Relaxed point defects in Ca2GeO4 (Pnma)

Each is one defect in a periodic cell, named by the atoms that it adds and removes. Nearby atoms may have rearranged, and its site needn't be the most stable one. Unless it was free, the lattice is the bulk crystal's, which may come from another functional.

One interstitial P atom (Ca32Ge16O64P, charge +3), loosely relaxed in r2SCAN:
113
Lattice="0 -6.7777 -10.4765 0 6.7777 -10.4765 11.3875 -6.7777 0" pbc="T T T"
O 1.851 -0.207 -19.482
Ge 9.824 -6.355 -18.85
Ge 1.038 -1.542 -18.653
Ca 5.669 -3.342 -18.357
O 9.292 -6.711 -17.192
O 6.793 -1.712 -17.119
O 3.799 -3.639 -16.871
O 1.02 -1.586 -16.912
O 6.252 -4.986 -16.838
O 3.961 0.282 -16.824
O 0.824 1.734 -16.795
Ge 4.626 -5.007 -16.056
Ca 8.203 -5.127 -15.698
Ca 0.128 -3.432 -15.737
Ca 3.222 -1.651 -15.716
Ca 11.271 -6.825 -15.611
Ge 6.819 -1.707 -15.358
Ca 0.038 3.395 -15.383
O 7.514 -7.032 -14.594
O 7.667 -3.098 -14.621
O 5.206 -1.751 -14.564
O 10.233 -5.115 -14.457
O 4.7 -5.007 -14.301
O 1.945 -3.06 -14.261
O 10.864 -8.557 -14.181
O 1.816 -0.269 -14.214
Ge 1.113 -1.716 -13.435
Ca 2.575 -4.985 -13.161
Ca 2.504 1.711 -13.179
Ca 8.834 -8.429 -13.111
Ca 5.651 -6.763 -13.083
Ca 8.921 -1.664 -13.085
Ca 5.692 0.002 -13.124
Ca 5.846 -3.389 -13.036
Ge 10.248 -5.092 -12.693
O 9.405 -10.432 -12.1
O 0.525 -4.879 -12.093
O 0.518 1.778 -11.991
O 6.742 -8.462 -11.882
O 9.571 -6.533 -11.898
O 9.454 -3.688 -11.929
O 6.92 -1.585 -11.816
O 1.112 -1.74 -11.666
O 3.772 -6.455 -11.593
O 3.892 -3.634 -11.575
O 3.732 0.329 -11.641
O 6.112 1.687 -11.637
O 3.759 3.144 -11.596
O 1.153 5.083 -11.647
O 6.252 -5.117 -11.538
Ca 0.229 -6.641 -10.759
Ge 4.61 -5.085 -10.823
Ge 4.512 1.724 -10.845
Ca 8.077 1.799 -10.706
Ca 11.107 -10.077 -10.591
Ca 3.337 -1.626 -10.625
Ca 3.21 -8.456 -10.476
Ca 11.316 -3.327 -10.516
Ca 0.128 0.024 -10.511
Ca 8.238 -5.13 -10.391
Ge 6.8 -8.457 -10.127
Ge 7.025 -1.613 -10.068
O 10.047 -12.008 -9.72
O 7.566 -9.889 -9.365
O 5.367 -1.501 -9.411
O 5.178 -8.415 -9.349
O 7.613 -7.085 -9.318
O 10.418 -5.089 -9.253
O 7.642 -3.088 -9.286
O 7.975 -0.252 -9.179
O 4.618 -5.056 -9.061
O 4.583 1.711 -9.086
O 10.774 -8.359 -9.025
O 2.029 -0.824 -8.922
O 1.624 3.762 -8.948
O 10.687 -1.208 -8.843
O 0.849 -3.743 -8.44
Ge 0.859 -1.815 -8.073
Ca 5.625 -3.323 -7.92
Ca 2.55 1.726 -7.863
Ca 8.852 -8.484 -7.818
Ca 5.809 -6.741 -7.839
Ca 2.698 -5.25 -7.79
Ca 5.735 0.085 -7.814
P 11.228 -11.412 -7.46
Ge 10.383 -5.219 -7.497
Ca 8.711 -2.076 -7.523
O 10.149 -10.445 -6.893
O 9.563 -6.588 -6.715
O 9.649 -3.818 -6.675
O 0.622 1.56 -6.748
O 6.632 -1.693 -6.622
O 6.288 -4.98 -6.403
O 3.842 -3.664 -6.417
O 3.873 0.353 -6.375
O 0.988 -1.756 -6.345
Ge 4.683 -5.028 -5.601
Ca 3.196 -1.648 -5.326
Ca 8.228 -5.097 -5.183
Ca 0.008 -0.017 -5.161
Ge 6.716 -1.674 -4.86
O 7.561 -7.056 -4.111
O 10.347 -5.045 -4.114
O 7.531 -3.079 -4.136
O 5.101 -1.665 -4.096
O 4.656 -5.066 -3.85
O 1.99 -3.035 -3.717
O 1.941 -0.214 -3.732
O 10.954 -8.432 -3.593
Ge 1.237 -1.631 -2.926
Ca 5.63 -3.354 -2.622
Ge 10.278 -5.029 -2.37
O 9.59 -6.484 -1.633

One interstitial P atom (Ca32Ge16O64P, charge +5), loosely relaxed in r2SCAN:
113
Lattice="0 -6.7777 -10.4765 0 6.7777 -10.4765 11.3875 -6.7777 0" pbc="T T T"
O 10.44 -5.196 -19.363
O 1.882 -0.314 -19.44
O 7.874 -4.189 -19.187
Ge 8.66 -5.641 -18.653
Ge 1.057 -1.708 -18.674
Ca 5.751 -3.373 -18.445
O 9.13 -6.428 -17.195
O 0.557 1.574 -17.218
O 6.858 -1.771 -17.109
O 6.256 -5.052 -16.854
O 3.881 -3.601 -16.925
O 1.017 -1.669 -16.919
O 3.967 0.267 -16.787
Ge 4.628 -4.978 -16.078
Ca 3.216 -1.677 -15.76
Ca 11.238 -6.83 -15.727
Ca 0.107 -3.434 -15.699
Ca 8.089 -5.134 -15.483
Ca 0.048 3.368 -15.468
Ge 6.847 -1.717 -15.344
O 7.47 -7.085 -14.567
O 5.215 -1.773 -14.581
O 10.246 -5.113 -14.505
O 7.658 -3.092 -14.539
O 4.71 -4.975 -14.31
O 1.807 -0.213 -14.329
O 10.866 -8.506 -14.198
O 1.95 -3.047 -14.227
Ge 1.133 -1.636 -13.503
Ca 5.475 -6.852 -13.28
Ca 2.539 -5.017 -13.153
Ca 5.651 0.013 -13.177
Ca 2.501 1.726 -13.202
Ca 8.847 -8.42 -13.105
Ca 5.818 -3.365 -13.072
Ca 8.942 -1.642 -13.044
Ge 10.262 -5.073 -12.736
O 0.528 1.791 -12.052
O 9.513 -10.428 -12.023
O 9.455 -3.683 -11.951
O 6.755 -8.449 -11.948
O 9.569 -6.496 -11.907
O 0.576 -4.963 -11.918
O 6.871 -1.559 -11.826
O 1.19 -1.652 -11.728
O 3.749 0.301 -11.666
O 6.099 1.694 -11.676
O 1.12 5.12 -11.653
O 3.685 -6.522 -11.624
O 3.752 3.126 -11.621
O 4.109 -3.738 -11.532
O 6.246 -5.803 -11.209
Ge 4.499 1.708 -10.865
Ca 11.273 -9.937 -10.705
Ge 4.54 -5.258 -10.735
Ca 3.357 -1.645 -10.658
Ca 0.178 0.107 -10.554
Ca 3.168 -8.528 -10.455
Ge 6.536 -7.569 -10.466
Ca 0.125 -6.755 -10.491
Ca 0.001 3.447 -10.503
Ca 8.384 -5.027 -10.33
Ge 6.922 -1.604 -10.087
O 5.274 -8.274 -9.44
O 5.301 -1.554 -9.385
O 7.731 -7.058 -9.283
O 7.655 -3.018 -9.329
O 7.832 -0.124 -9.255
O 10.446 -5.074 -9.235
O 10.805 -8.286 -9.08
O 4.597 1.693 -9.109
O 4.609 -5.138 -8.992
O 10.818 -1.633 -8.962
O 2.067 -0.685 -8.974
O 1.827 3.662 -8.974
O 0.933 -3.596 -8.56
Ge 0.894 -1.649 -8.118
Ca 5.689 -3.368 -7.883
Ca 2.55 1.745 -7.876
P 11.185 -11.155 -7.758
Ca 8.891 -8.398 -7.824
Ca 2.676 -5.349 -7.775
Ca 5.54 0.007 -7.768
Ca 5.829 -6.786 -7.688
Ca 8.934 -1.938 -7.695
Ge 10.384 -5.156 -7.475
O 10.182 -10.274 -7.045
O 9.578 -6.551 -6.708
O 9.613 -3.767 -6.665
O 6.765 -1.698 -6.682
O 0.619 1.596 -6.728
O 3.802 -3.689 -6.442
O 1.005 -1.739 -6.396
O 6.281 -4.985 -6.343
O 3.808 0.377 -6.315
Ge 4.652 -5.014 -5.585
Ca 3.162 -1.68 -5.337
Ca 8.254 -5.081 -5.161
Ca 0.03 -0.012 -5.166
Ge 6.781 -1.741 -4.92
O 5.123 -1.762 -4.231
O 7.578 -7.061 -4.101
O 7.569 -3.107 -4.1
O 10.394 -5.088 -4.014
O 4.626 -5.046 -3.841
O 1.948 -3.041 -3.751
O 1.942 -0.232 -3.732
O 10.934 -8.459 -3.643
Ge 1.204 -1.639 -2.928
Ca 5.613 -3.352 -2.638
Ge 10.376 -5.065 -2.275
O 9.598 -6.439 -1.438
Ca 8.064 -5.007 -0.432

One interstitial P atom (Ca32Ge16O64P, charge -2, atomic moments summing to 0.6 μB), loosely relaxed in r2SCAN:
113
Lattice="0 -6.7777 -10.4765 0 6.7777 -10.4765 11.3875 -6.7777 0" pbc="T T T"
Ca 0.018 -0.013 -20.926
Ca 8.273 -5.04 -20.717
O 1.931 -0.334 -19.443
Ge 1.128 -1.725 -18.669
O 8.012 -5.032 -18.425
Ca 6.279 -3.486 -18.288
Ge 9.982 -5.12 -17.996
O 0.43 1.659 -17.229
O 9.6 -6.655 -17.071
O 6.667 -1.543 -17.091
P 9.309 -3.217 -17.04
O 1.104 -1.742 -16.913
O 3.726 -3.655 -16.796
O 3.729 0.342 -16.807
O 6.159 -5.047 -16.546
Ge 4.486 -5.05 -16.014
Ca 0.029 -0.012 -15.754
Ca 3.202 -1.68 -15.738
Ca 0.227 3.272 -15.67
Ca 0.065 -3.408 -15.645
Ca 8.17 -5.196 -15.54
Ge 6.798 -1.689 -15.344
O 5.158 -1.603 -14.579
O 7.565 -7.121 -14.476
O 10.381 -5.131 -14.45
O 7.451 -3.11 -14.47
O 10.872 -8.479 -14.157
O 4.467 -5.067 -14.245
O 1.903 -3.078 -14.181
O 1.903 -0.268 -14.187
Ge 1.118 -1.67 -13.412
Ca 5.61 -6.734 -13.139
Ca 2.456 -5.075 -13.08
Ca 5.57 -3.347 -13.114
Ca 8.884 -1.731 -13.069
Ca 5.783 0.027 -13.055
Ca 2.587 1.689 -13.082
Ca 8.887 -8.483 -12.988
Ge 10.336 -5.096 -12.707
O 0.59 1.739 -11.969
O 9.523 -10.461 -11.938
O 6.652 -8.368 -11.941
O 9.577 -6.498 -11.892
O 0.519 -5.071 -11.939
O 9.549 -3.68 -11.946
O 6.723 -1.754 -11.876
O 1.105 -1.673 -11.653
O 1.118 5.077 -11.67
O 3.809 -6.496 -11.568
O 6.176 -5.036 -11.631
O 3.77 -3.659 -11.57
O 3.898 0.308 -11.556
O 6.309 1.727 -11.553
O 3.874 3.088 -11.566
Ge 4.571 -5.064 -10.813
Ge 4.694 1.708 -10.766
Ca 3.205 -8.508 -10.474
Ca 8.172 -5 -10.498
Ca 3.235 -1.668 -10.458
Ca 0.137 0.067 -10.474
Ca 0.017 3.408 -10.473
Ca 11.361 -10.157 -10.408
Ge 6.694 -8.323 -10.187
Ge 6.797 -1.754 -10.116
O 7.772 -9.549 -9.542
O 7.294 -6.806 -9.429
O 7.729 -0.43 -9.435
O 10.477 -11.933 -9.253
O 5.159 -8.557 -9.313
O 7.498 -3.187 -9.301
O 5.205 -1.606 -9.297
O 10.324 -5.069 -9.236
O 4.554 -5.035 -9.056
O 10.923 -8.332 -9.014
O 1.883 -3.061 -8.976
O 10.889 -1.728 -8.958
O 1.946 -0.249 -8.977
O 4.799 1.741 -9.014
O 1.869 3.637 -9.003
Ca 8.878 -7.925 -8.182
Ge 1.134 -1.645 -8.199
Ca 2.378 -5.071 -7.867
Ca 2.626 1.72 -7.89
Ca 5.506 -6.79 -7.843
Ca 5.634 -3.34 -7.827
Ca 8.921 -1.69 -7.803
Ca 6.098 0.184 -7.807
Ge 10.358 -4.978 -7.474
O 9.504 -6.343 -6.705
O 9.599 -3.589 -6.661
O 0.589 1.685 -6.719
O 6.809 -1.703 -6.596
O 1.124 -1.675 -6.442
O 3.826 0.299 -6.376
O 6.182 -5.065 -6.341
O 3.772 -3.65 -6.337
Ge 4.56 -5.054 -5.567
Ca 3.21 -1.626 -5.292
Ca 11.305 -6.857 -5.243
Ca 8.194 -5.072 -5.195
Ge 6.81 -1.723 -4.839
O 7.618 -7.072 -4.085
O 7.574 -3.132 -4.052
O 5.163 -1.716 -4.124
O 10.333 -5.105 -3.994
O 4.659 -5.075 -3.807
O 1.862 -0.267 -3.752
O 10.91 -8.548 -3.694
O 1.996 -3.082 -3.698
Ge 1.148 -1.694 -2.953
Ca 5.704 -3.379 -2.583
Ge 10.277 -5.104 -2.226
O 9.542 -6.539 -1.478

One interstitial P atom (Ca32Ge16O64P, atomic moments summing to 0.6 μB), loosely relaxed in r2SCAN:
113
Lattice="0 -6.7777 -10.4765 0 6.7777 -10.4765 11.3875 -6.7777 0" pbc="T T T"
O 1.831 -0.195 -19.495
Ge 1.058 -1.585 -18.699
Ca 5.686 -3.321 -18.326
Ge 10.263 -5.073 -17.952
O 9.497 -6.481 -17.164
O 9.455 -3.68 -17.177
O 0.503 1.724 -17.188
O 6.766 -1.642 -17.106
O 3.829 -3.59 -16.886
O 1.054 -1.643 -16.943
O 3.905 0.155 -16.868
O 6.227 -5.037 -16.837
Ge 4.61 -4.98 -16.045
Ca 11.371 -10.119 -15.716
Ca 11.379 -6.745 -15.687
Ca 11.25 -3.366 -15.678
Ca 3.176 -1.702 -15.728
Ca 8.181 -5.075 -15.639
Ge 6.783 -1.657 -15.347
O 7.585 -3.056 -14.579
O 5.16 -1.677 -14.573
O 7.534 -7.039 -14.534
O 10.285 -5.09 -14.454
O 4.698 -4.956 -14.273
O 10.846 -8.443 -14.192
O 1.85 -3.096 -14.225
O 1.867 -0.277 -14.217
Ge 1.09 -1.685 -13.436
Ca 5.664 -6.751 -13.084
Ca 2.532 -5.057 -13.118
Ca 8.872 -1.634 -13.068
Ca 5.69 -0.004 -13.051
Ca 2.476 1.65 -13.056
Ca 8.875 -8.439 -13.029
Ca 5.746 -3.346 -13.049
Ge 10.265 -5.073 -12.695
O 9.538 -10.419 -11.955
O 0.548 -5.057 -11.978
O 9.488 -3.642 -11.957
O 6.753 -8.45 -11.869
O 9.479 -6.471 -11.915
O 6.826 -1.665 -11.875
O 0.497 1.695 -11.909
O 1.059 -1.667 -11.677
O 3.813 -6.425 -11.593
O 6.224 -5.064 -11.559
O 3.83 -3.617 -11.605
O 3.813 0.318 -11.578
O 6.239 1.694 -11.554
O 3.837 3.134 -11.599
O 0.983 5.112 -11.643
Ge 4.592 -5.02 -10.805
Ge 4.605 1.724 -10.814
Ca 11.342 -13.505 -10.475
Ca 3.17 -8.397 -10.543
Ca 0.028 -3.376 -10.459
Ca 11.298 -3.333 -10.464
Ca 3.186 -1.654 -10.474
Ca 11.326 -6.79 -10.434
Ca 8.182 -5.053 -10.396
Ca 8.233 1.726 -10.433
Ge 6.796 -8.448 -10.111
Ge 6.852 -1.695 -10.116
O 5.157 -8.415 -9.371
O 5.21 -1.627 -9.428
O 7.554 -9.863 -9.33
O 7.6 -7.056 -9.332
O 7.566 -3.098 -9.289
O 7.644 -0.28 -9.348
O 10.316 -11.823 -9.234
O 10.311 -5.051 -9.24
O 4.619 1.731 -9.051
O 1.83 3.83 -9.083
O 4.617 -5.006 -9.046
O 1.905 -3.081 -8.987
O 10.814 -1.627 -8.957
O 1.812 -0.249 -8.97
O 10.859 -8.499 -8.936
Ge 1.109 -1.7 -8.18
Ca 2.394 1.928 -8.156
Ca 5.745 -6.704 -7.89
Ca 2.483 -5.081 -7.881
Ca 5.843 0.044 -7.906
Ca 8.883 -8.46 -7.79
Ca 5.488 -3.212 -7.753
Ca 8.872 -1.705 -7.778
Ge 10.287 -5.053 -7.481
O 4.056 -1.068 -6.884
O 0.551 1.81 -6.787
O 9.582 -6.487 -6.691
O 9.498 -3.664 -6.687
O 6.843 -1.665 -6.601
O 1.035 -1.808 -6.423
O 6.231 -5.032 -6.338
O 3.727 -3.888 -6.315
P 3.227 0.145 -6.308
Ge 4.627 -5.223 -5.565
Ca 0.175 0.044 -5.277
Ca 8.226 -5.07 -5.186
Ca 3.147 -2.211 -5.004
Ge 6.806 -1.688 -4.848
O 7.533 -7.015 -4.083
O 7.598 -3.088 -4.064
O 5.17 -1.734 -4.088
O 10.378 -5.068 -4.031
O 10.821 -8.377 -3.758
O 4.613 -5.095 -3.805
O 1.931 -0.363 -3.651
O 1.673 -3.21 -3.611
Ge 1.011 -1.692 -2.917
Ca 5.756 -3.405 -2.588
Ge 10.311 -5.045 -2.274
O 9.515 -6.441 -1.492

One interstitial P atom (Ca32Ge16O64P, charge +2, atomic moments summing to 0.7 μB), loosely relaxed in r2SCAN:
113
Lattice="0 -6.7777 -10.4765 0 6.7777 -10.4765 11.3875 -6.7777 0" pbc="T T T"
O 1.898 -0.201 -19.472
Ge 9.858 -6.106 -18.674
Ge 1.031 -1.514 -18.648
Ca 5.715 -3.399 -18.356
O 6.813 -1.738 -17.128
O 9.517 -6.816 -16.975
O 6.253 -5.077 -16.852
O 3.828 -3.669 -16.893
O 1.077 -1.572 -16.902
O 3.946 0.258 -16.822
O 0.888 1.855 -16.749
Ge 4.616 -5.068 -16.094
Ca 8.214 -5.215 -15.697
Ca 0.055 -3.367 -15.746
Ca 3.226 -1.691 -15.741
Ca 11.367 -6.778 -15.59
Ge 6.835 -1.73 -15.367
Ca 0.005 3.459 -15.33
O 7.487 -7.052 -14.561
O 7.681 -3.131 -14.645
O 5.21 -1.771 -14.602
O 10.253 -5.088 -14.443
O 4.664 -5.065 -14.336
O 1.931 -3.072 -14.276
O 10.885 -8.508 -14.155
O 1.89 -0.274 -14.182
Ge 1.141 -1.712 -13.436
Ca 2.56 -4.992 -13.165
Ca 2.525 1.733 -13.159
Ca 8.838 -8.428 -13.111
Ca 5.613 -6.807 -13.093
Ca 5.804 -3.449 -13.106
Ca 8.873 -1.664 -13.054
Ca 5.679 -0.028 -13.132
Ge 10.253 -5.075 -12.681
O 9.377 -10.429 -12.092
O 0.517 -4.888 -12.127
O 0.525 1.806 -11.982
O 6.743 -8.464 -11.877
O 9.578 -6.524 -11.902
O 9.453 -3.672 -11.925
O 6.768 -1.707 -11.888
O 1.118 -1.724 -11.667
O 3.762 -6.484 -11.588
O 6.235 -5.143 -11.575
O 3.859 -3.668 -11.588
O 3.758 0.322 -11.64
O 6.169 1.663 -11.635
O 3.8 3.136 -11.602
O 1.159 5.087 -11.631
Ge 4.561 1.712 -10.858
Ge 4.604 -5.106 -10.834
Ca 0.217 -6.63 -10.723
Ca 11.104 -10.057 -10.613
Ca 3.284 -1.64 -10.649
Ca 8.143 1.67 -10.59
Ca 11.295 -3.292 -10.496
Ca 0.133 0.054 -10.514
Ca 3.207 -8.48 -10.449
Ca 8.217 -5.142 -10.412
Ge 6.815 -8.485 -10.123
Ge 6.823 -1.731 -10.131
O 10.246 -11.935 -9.749
O 7.597 -9.902 -9.359
O 5.18 -1.691 -9.396
O 5.19 -8.463 -9.342
O 7.602 -7.09 -9.324
O 10.405 -5.067 -9.261
O 7.554 -3.16 -9.334
O 7.62 -0.339 -9.342
O 4.638 -5.092 -9.07
O 4.586 1.699 -9.098
O 10.784 -8.324 -9.032
O 1.999 -0.699 -8.938
O 1.609 3.774 -8.944
O 10.722 -1.112 -8.812
O 0.928 -3.644 -8.411
Ge 0.868 -1.723 -8.067
Ca 5.666 -3.383 -7.88
Ca 5.694 0.009 -7.89
Ca 2.533 1.716 -7.882
Ca 8.864 -8.459 -7.828
Ca 5.796 -6.78 -7.84
Ca 2.722 -5.242 -7.799
Ca 8.728 -1.938 -7.688
Ge 10.355 -5.16 -7.501
P 11.307 -11.26 -7.41
O 10.237 -10.281 -6.871
O 9.565 -6.55 -6.718
O 9.593 -3.744 -6.732
O 0.595 1.625 -6.746
O 6.665 -1.698 -6.637
O 6.284 -5.044 -6.376
O 3.853 -3.687 -6.401
O 3.835 0.307 -6.403
O 1.008 -1.685 -6.337
Ge 4.673 -5.063 -5.588
Ca 3.196 -1.675 -5.313
Ca 8.233 -5.087 -5.196
Ca 0.019 0.038 -5.151
Ge 6.735 -1.692 -4.877
O 7.569 -7.075 -4.119
O 10.325 -5.019 -4.104
O 7.549 -3.091 -4.139
O 5.115 -1.715 -4.114
O 4.657 -5.078 -3.838
O 1.965 -3.021 -3.696
O 1.954 -0.209 -3.733
O 10.94 -8.367 -3.553
Ge 1.235 -1.603 -2.905
Ca 5.697 -3.386 -2.619
Ge 10.248 -5.025 -2.352
O 9.551 -6.483 -1.621

One interstitial P atom (Ca32Ge16O64P, charge +4, atomic moments summing to 0.8 μB), loosely relaxed in r2SCAN:
113
Lattice="0 -6.7777 -10.4765 0 6.7777 -10.4765 11.3875 -6.7777 0" pbc="T T T"
O 1.895 -0.329 -19.446
O 7.921 -3.896 -19.262
Ge 1.077 -1.724 -18.677
Ca 5.757 -3.349 -18.469
Ge 8.447 -5.484 -18.427
O 0.589 1.582 -17.238
O 9.266 -6.455 -17.123
O 6.847 -1.757 -17.107
O 6.282 -5.04 -16.852
O 3.886 -3.608 -16.925
O 1.041 -1.679 -16.922
O 3.972 0.263 -16.786
Ge 4.643 -4.985 -16.09
Ca 11.229 -6.82 -15.765
Ca 3.212 -1.682 -15.755
Ca 0.079 -3.423 -15.711
Ca 0.07 3.366 -15.493
Ca 8.114 -5.172 -15.434
Ge 6.847 -1.721 -15.346
O 5.213 -1.765 -14.585
O 7.452 -7.102 -14.54
O 10.276 -5.101 -14.496
O 7.645 -3.105 -14.541
O 4.707 -4.994 -14.321
O 1.821 -0.225 -14.312
O 10.857 -8.496 -14.208
O 1.93 -3.057 -14.232
Ge 1.119 -1.643 -13.502
Ca 5.461 -6.865 -13.275
Ca 2.521 -5.026 -13.157
Ca 5.675 0.007 -13.165
Ca 2.516 1.717 -13.196
Ca 8.853 -8.439 -13.092
Ca 5.786 -3.372 -13.085
Ca 8.93 -1.662 -13.036
Ge 10.285 -5.078 -12.73
O 9.502 -10.449 -12.016
O 0.548 1.77 -12.038
O 6.752 -8.445 -11.947
O 9.566 -6.496 -11.918
O 0.565 -4.986 -11.929
O 9.483 -3.684 -11.948
O 6.816 -1.628 -11.855
O 1.163 -1.678 -11.726
O 3.772 0.298 -11.664
O 6.14 1.683 -11.657
O 1.109 5.125 -11.656
O 3.68 -6.526 -11.63
O 3.782 3.121 -11.624
O 4.08 -3.751 -11.545
O 6.239 -5.802 -11.219
Ge 4.531 1.702 -10.863
Ca 8.103 1.732 -10.796
Ca 11.255 -9.984 -10.667
Ge 4.534 -5.26 -10.742
Ca 3.334 -1.647 -10.659
Ca 3.165 -8.528 -10.469
Ge 6.541 -7.565 -10.465
Ca 0.087 -6.752 -10.459
Ca 0.159 0.084 -10.547
Ca 0.022 3.433 -10.5
Ca 8.377 -5.009 -10.338
Ge 6.878 -1.615 -10.102
O 5.263 -8.247 -9.443
O 5.243 -1.611 -9.387
O 7.727 -7.037 -9.285
O 7.618 -3.042 -9.341
O 7.708 -0.163 -9.291
O 10.441 -5.076 -9.248
O 10.814 -8.296 -9.076
O 4.6 1.699 -9.107
O 4.611 -5.138 -8.999
O 10.842 -1.668 -8.969
O 2.051 -0.639 -8.977
O 1.854 3.648 -8.978
O 10.514 -11.887 -8.942
O 1.014 -3.546 -8.527
Ge 0.906 -1.64 -8.114
Ca 8.873 -8.459 -7.867
Ca 5.698 -3.371 -7.886
Ca 2.547 1.72 -7.872
P 11.217 -11.144 -7.786
Ca 2.683 -5.353 -7.782
Ca 5.575 -0.001 -7.811
Ca 5.847 -6.773 -7.687
Ca 8.921 -1.856 -7.738
Ge 10.36 -5.145 -7.487
O 10.238 -10.248 -7.044
O 9.557 -6.545 -6.728
O 9.589 -3.742 -6.696
O 6.755 -1.7 -6.673
O 0.597 1.61 -6.732
O 3.799 -3.694 -6.43
O 1.028 -1.697 -6.388
O 6.281 -4.984 -6.334
O 3.839 0.364 -6.328
Ge 4.652 -5.017 -5.58
Ca 3.168 -1.678 -5.331
Ca 11.386 -6.79 -5.178
Ca 8.254 -5.081 -5.174
Ge 6.779 -1.753 -4.916
O 5.123 -1.787 -4.216
O 7.587 -7.07 -4.102
O 7.579 -3.113 -4.098
O 10.379 -5.086 -4.018
O 4.637 -5.054 -3.834
O 10.922 -8.469 -3.655
O 1.949 -3.041 -3.739
O 1.927 -0.234 -3.74
Ge 1.186 -1.638 -2.931
Ca 5.654 -3.373 -2.626
Ge 10.357 -5.079 -2.275
O 9.592 -6.465 -1.449
